Relaxed structures: I4/mmm Ca4Sb2O(001) on Pnnm CaCl2(010)

7 cells of Ca4Sb2O(001) on 6 of CaCl2(010), with [2-10] along [102]; the film is strained by +4.9% and −4.1% in the plane and +0.1% along its normal. The learned potential PET-MAD placed the film on the substrate, for up to three pairs of terminations. DFT then relaxed up to 6 Å on each side of the interface, with the rest of the substrate held and the rest of the film rigid, and the same atoms of each slab alone.

The interface (120 Ca, 72 Cl, 21 O and 42 Sb atoms), relaxed in r2SCAN+rVV10:
255
Lattice="8.2848 6.2035 0 -8.2848 12.407 0 0 0 56" pbc="T T F"
Cl 0.005 4.191 6.809
Cl 4.147 4.191 6.809
Cl -4.138 10.395 6.809
Cl 0.005 10.395 6.809
Cl 4.147 10.395 6.809
Cl 0.005 16.599 6.809
Ca -2.068 3.147 8.095
Ca 2.074 3.147 8.095
Ca -6.211 9.351 8.095
Ca -2.068 9.351 8.095
Ca 2.074 9.351 8.095
Ca -2.068 15.554 8.095
Cl 0.004 1.544 9.051
Cl -4.138 7.747 9.051
Cl 0.004 7.747 9.051
Cl 4.147 7.747 9.051
Cl -4.138 13.951 9.051
Cl 0.004 13.951 9.051
Cl -2.07 4.706 10.298
Cl 2.073 4.706 10.298
Cl 6.215 4.706 10.298
Cl -6.212 10.91 10.298
Cl -2.07 10.91 10.298
Cl 2.073 10.91 10.298
Ca 0 0 11.289
Ca -4.142 6.204 11.289
Ca 0 6.204 11.289
Ca 4.143 6.204 11.289
Ca -4.142 12.407 11.289
Ca 0 12.407 11.289
Cl -2.071 7.627 12.362
Cl 2.071 7.627 12.362
Cl 6.214 7.627 12.362
Cl -6.214 13.83 12.362
Cl -2.071 13.83 12.362
Cl 2.071 13.83 12.362
Cl 0 4.525 13.436
Cl 4.142 4.525 13.436
Cl -4.142 10.728 13.436
Cl 0 10.728 13.436
Cl 4.142 10.728 13.436
Cl 0 16.932 13.436
Ca -2.071 3.102 14.517
Ca 2.071 3.102 14.517
Ca -6.214 9.305 14.517
Ca -2.071 9.305 14.517
Ca 2.071 9.305 14.517
Ca -2.071 15.509 14.517
Cl 0 1.679 15.597
Cl -4.142 7.882 15.597
Cl 0 7.882 15.597
Cl 4.142 7.882 15.597
Cl -4.142 14.086 15.597
Cl 0 14.086 15.597
Cl -2.071 4.78 16.672
Cl 2.071 4.78 16.672
Cl 6.214 4.78 16.672
Cl -6.214 10.984 16.672
Cl -2.071 10.984 16.672
Cl 2.071 10.984 16.672
Ca 0 0 17.753
Ca -4.142 6.204 17.753
Ca 0 6.204 17.753
Ca 4.142 6.204 17.753
Ca -4.142 12.407 17.753
Ca 0 12.407 17.753
Cl -2.071 7.627 18.833
Cl 2.071 7.627 18.833
Cl 6.214 7.627 18.833
Cl -6.214 13.83 18.833
Cl -2.071 13.83 18.833
Cl 2.071 13.83 18.833
Cl 0 4.525 19.908
Cl 4.142 4.525 19.908
Cl -4.142 10.728 19.908
Cl 0 10.728 19.908
Cl 4.142 10.728 19.908
Cl 0 16.932 19.908
Ca -2.028 3.039 20.933
Ca 2.055 9.249 20.936
Ca 2.032 15.479 20.93
Ca -2.118 9.38 21.027
Ca -2.064 15.541 21.002
Ca 2.103 3.104 21.127
Cl -4.077 13.873 21.666
Cl -0.047 1.648 22.006
Cl 0.004 14.113 22.145
Cl -4.232 8.027 22.303
Cl -0.045 8.13 22.314
Cl 4.15 8.21 22.307
Cl -6.242 11.187 22.772
Cl 6.318 4.925 23.08
Cl -1.707 11.273 23.106
Cl 2.534 4.776 23.153
Ca -4.195 12.412 23.899
Ca -8.145 12.272 24.332
Ca 4.331 6.274 24.395
Cl 2.076 1.663 24.723
Ca -0.665 13.264 24.798
Cl -2.967 14.563 24.92
Ca -0.548 8.476 25.028
Cl 1.548 11.68 24.983
Cl -2.458 6.549 25.061
Ca -5.001 7.702 25.067
Cl 6.526 7.814 25.106
Cl 2.038 7.609 25.209
Cl 0.829 15.474 25.22
Cl -3.663 10.038 25.272
Ca 3.333 2.536 27.026
Ca -2.269 5.909 27.769
Ca 2.374 6.916 27.834
Ca 7.059 7.841 27.782
Ca 1.379 11.267 27.819
Ca 0.108 15.753 27.847
Sb 5.277 5.075 27.932
Ca -3.482 10.446 27.911
Sb -1.542 13.001 28.023
Sb 0.641 4.229 28.093
Sb -0.537 8.671 28.123
Sb -6.435 12.217 28.065
Sb 4.196 9.548 28.17
Sb 3.083 13.944 28.183
Ca 1.277 2.009 30.346
Ca 3.026 4.617 30.335
O 7.149 7.748 30.308
O -3.477 10.444 30.331
Ca -4.095 12.693 30.339
Ca -2.355 15.293 30.299
O 0.06 15.743 30.27
Ca -1.701 3.765 30.401
O -2.276 5.995 30.392
Ca 0.08 6.405 30.391
O 2.426 6.865 30.356
Ca 4.785 7.303 30.36
Ca -2.874 8.2 30.402
Ca 1.869 9.089 30.422
Ca -5.851 10.003 30.388
Ca -1.09 10.88 30.391
O 1.274 11.299 30.39
Ca 3.654 11.733 30.412
Ca 0.674 13.515 30.382
Ca -0.534 17.966 30.358
O -4.656 14.851 30.654
Sb 0.665 4.216 32.627
Sb 5.399 5.102 32.627
Sb -0.519 8.647 32.627
Sb 4.215 9.533 32.627
Sb -6.436 12.192 32.627
Sb -1.702 13.078 32.627
Sb 3.032 13.964 32.627
Ca -2.295 5.989 33.057
Ca 2.439 6.875 33.057
Ca 7.174 7.761 33.057
Ca -3.478 10.42 33.057
Ca 1.256 11.306 33.057
Ca -4.662 14.851 33.057
Ca 0.072 15.737 33.057
Ca 0.664 4.216 35.81
Ca 5.398 5.103 35.81
Ca -0.519 8.648 35.81
Ca 4.215 9.534 35.81
Ca -6.437 12.192 35.81
Ca -1.703 13.079 35.81
Ca 3.031 13.965 35.81
Sb -2.294 5.989 36.241
Sb 2.44 6.875 36.241
Sb 7.174 7.761 36.241
Sb -3.477 10.42 36.241
Sb 1.257 11.306 36.241
Sb -4.661 14.851 36.241
Sb 0.073 15.737 36.241
Ca 1.256 2.002 38.502
Ca -1.702 3.774 38.504
O 0.665 4.217 38.502
Ca 3.032 4.66 38.504
O 5.399 5.104 38.502
Ca 0.073 6.433 38.502
Ca 4.807 7.319 38.502
Ca -2.886 8.205 38.504
O -0.518 8.648 38.502
Ca 1.849 9.091 38.504
O 4.216 9.535 38.502
Ca -5.845 9.978 38.502
Ca -1.111 10.864 38.502
Ca 3.624 11.75 38.502
O -6.436 12.193 38.502
Ca -4.069 12.636 38.504
O -1.702 13.079 38.502
Ca 0.665 13.522 38.504
O 3.032 13.966 38.502
Ca -2.294 15.295 38.502
Ca -0.518 17.953 38.504
Sb -2.294 5.988 40.765
Sb 2.44 6.875 40.765
Sb 7.174 7.761 40.765
Sb -3.478 10.42 40.765
Sb 1.257 11.306 40.765
Sb -4.661 14.851 40.765
Sb 0.073 15.737 40.765
Ca 0.664 4.216 41.195
Ca 5.398 5.103 41.195
Ca -0.52 8.647 41.195
Ca 4.215 9.534 41.195
Ca -6.437 12.192 41.195
Ca -1.703 13.078 41.195
Ca 3.031 13.965 41.195
Ca -2.295 5.989 43.948
Ca 2.44 6.875 43.948
Ca 7.174 7.761 43.948
Ca -3.478 10.42 43.948
Ca 1.256 11.306 43.948
Ca -4.662 14.851 43.948
Ca 0.073 15.737 43.948
Sb 0.665 4.216 44.379
Sb 5.399 5.102 44.379
Sb -0.519 8.647 44.379
Sb 4.216 9.534 44.379
Sb -6.436 12.192 44.379
Sb -1.702 13.078 44.379
Sb 3.032 13.965 44.379
Ca -1.702 3.772 46.638
Ca 3.032 4.658 46.638
Ca -2.886 8.203 46.638
Ca 1.849 9.089 46.638
Ca -4.069 12.634 46.638
Ca 0.665 13.52 46.638
Ca -0.519 17.951 46.638
Ca 1.258 2 46.655
O -2.294 5.987 46.71
Ca 0.074 6.431 46.655
O 2.44 6.873 46.71
Ca 4.808 7.317 46.655
O 7.174 7.759 46.71
Ca -5.844 9.976 46.655
O -3.478 10.418 46.71
Ca -1.11 10.862 46.655
O 1.256 11.304 46.71
Ca 3.625 11.748 46.655
O -4.661 14.849 46.71
Ca -2.293 15.293 46.655
O 0.073 15.735 46.71
Sb 0.662 4.216 48.935
Sb 5.396 5.103 48.935
Sb -0.521 8.648 48.935
Sb 4.213 9.534 48.935
Sb -6.439 12.192 48.935
Sb -1.705 13.079 48.935
Sb 3.029 13.965 48.935
Ca -2.295 5.987 49.175
Ca 2.439 6.873 49.175
Ca 7.173 7.76 49.175
Ca -3.478 10.418 49.175
Ca 1.256 11.304 49.175
Ca -4.662 14.849 49.175
Ca 0.072 15.735 49.175

The strained slab of I4/mmm Ca4Sb2O(001) alone (84 Ca, 21 O and 42 Sb atoms), relaxed in r2SCAN+rVV10:
147
Lattice="8.2848 6.2035 0 -8.2848 12.407 0 0 0 34.56" pbc="T T F"
Ca -2.284 5.979 6.605
Ca 2.449 6.866 6.605
Ca 7.183 7.753 6.605
Ca -3.467 10.41 6.604
Ca 1.267 11.297 6.607
Ca -4.651 14.841 6.605
Ca 0.085 15.727 6.603
Sb 0.672 4.211 6.844
Sb 5.406 5.095 6.845
Sb -0.511 8.641 6.845
Sb 4.222 9.525 6.845
Sb -6.428 12.184 6.843
Sb -1.694 13.07 6.844
Sb 3.039 13.957 6.844
Ca 1.268 1.993 9.125
Ca -1.692 3.765 9.143
Ca 3.042 4.651 9.143
O -2.283 5.98 9.066
Ca 0.084 6.425 9.125
O 2.45 6.866 9.068
Ca 4.819 7.31 9.126
O 7.186 7.752 9.065
Ca -2.875 8.196 9.142
Ca 1.859 9.082 9.144
Ca -5.832 9.969 9.125
O -3.467 10.411 9.066
Ca -1.098 10.854 9.127
O 1.267 11.297 9.068
Ca 3.635 11.741 9.126
Ca -4.057 12.627 9.142
Ca 0.676 13.513 9.143
O -4.651 14.842 9.065
Ca -2.282 15.287 9.125
O 0.084 15.728 9.066
Ca -0.507 17.944 9.142
Sb 0.676 4.209 11.409
Sb 5.41 5.095 11.409
Sb -0.508 8.64 11.409
Sb 4.226 9.526 11.409
Sb -6.426 12.185 11.409
Sb -1.691 13.071 11.409
Sb 3.043 13.957 11.409
Ca -2.284 5.982 11.839
Ca 2.45 6.868 11.839
Ca 7.184 7.754 11.839
Ca -3.468 10.413 11.839
Ca 1.266 11.299 11.839
Ca -4.651 14.844 11.839
Ca 0.083 15.73 11.839
Ca 0.675 4.21 14.592
Ca 5.409 5.096 14.592
Ca -0.509 8.641 14.592
Ca 4.226 9.527 14.592
Ca -6.426 12.185 14.592
Ca -1.692 13.072 14.592
Ca 3.042 13.958 14.592
Sb -2.283 5.982 15.023
Sb 2.451 6.868 15.023
Sb 7.185 7.754 15.023
Sb -3.467 10.413 15.023
Sb 1.268 11.299 15.023
Sb -4.65 14.844 15.023
Sb 0.084 15.73 15.023
Ca 1.267 1.995 17.284
Ca -1.691 3.767 17.286
O 0.676 4.21 17.284
Ca 3.043 4.653 17.286
O 5.41 5.097 17.284
Ca 0.084 6.426 17.284
Ca 4.818 7.312 17.284
Ca -2.875 8.198 17.286
O -0.508 8.642 17.284
Ca 1.859 9.084 17.286
O 4.226 9.528 17.284
Ca -5.834 9.971 17.284
Ca -1.1 10.857 17.284
Ca 3.634 11.743 17.284
O -6.426 12.186 17.284
Ca -4.058 12.629 17.286
O -1.691 13.073 17.284
Ca 0.676 13.515 17.286
O 3.043 13.959 17.284
Ca -2.284 15.288 17.284
Ca -0.508 17.946 17.286
Sb -2.283 5.982 19.547
Sb 2.451 6.868 19.547
Sb 7.185 7.754 19.547
Sb -3.467 10.413 19.547
Sb 1.267 11.299 19.547
Sb -4.65 14.844 19.547
Sb 0.084 15.73 19.547
Ca 0.675 4.209 19.977
Ca 5.409 5.096 19.977
Ca -0.509 8.64 19.977
Ca 4.225 9.527 19.977
Ca -6.426 12.185 19.977
Ca -1.692 13.072 19.977
Ca 3.042 13.958 19.977
Ca -2.284 5.982 22.73
Ca 2.45 6.868 22.73
Ca 7.184 7.755 22.73
Ca -3.467 10.413 22.73
Ca 1.267 11.299 22.73
Ca -4.651 14.844 22.73
Ca 0.083 15.73 22.73
Sb 0.676 4.209 23.161
Sb 5.41 5.096 23.161
Sb -0.508 8.64 23.161
Sb 4.226 9.527 23.161
Sb -6.426 12.185 23.161
Sb -1.691 13.071 23.161
Sb 3.043 13.958 23.161
Ca 1.268 1.993 25.437
Ca -1.691 3.765 25.421
Ca 3.043 4.651 25.421
Ca 0.085 6.424 25.437
Ca 4.819 7.311 25.437
Ca -2.875 8.196 25.421
Ca 1.859 9.082 25.421
Ca -5.833 9.969 25.437
Ca -1.099 10.855 25.437
Ca 3.635 11.742 25.437
Ca -4.058 12.627 25.421
Ca 0.676 13.513 25.421
Ca -2.282 15.286 25.437
Ca -0.508 17.944 25.421
O -2.284 5.98 25.492
O 2.451 6.866 25.492
O 7.185 7.752 25.492
O -3.467 10.411 25.492
O 1.267 11.297 25.492
O -4.651 14.842 25.492
O 0.084 15.728 25.492
Sb 0.673 4.21 27.717
Sb 5.407 5.096 27.717
Sb -0.511 8.641 27.717
Sb 4.223 9.527 27.717
Sb -6.428 12.185 27.717
Sb -1.694 13.072 27.717
Sb 3.04 13.958 27.717
Ca -2.284 5.98 27.957
Ca 2.45 6.866 27.957
Ca 7.184 7.753 27.957
Ca -3.468 10.411 27.957
Ca 1.266 11.297 27.957
Ca -4.651 14.842 27.957
Ca 0.083 15.729 27.957
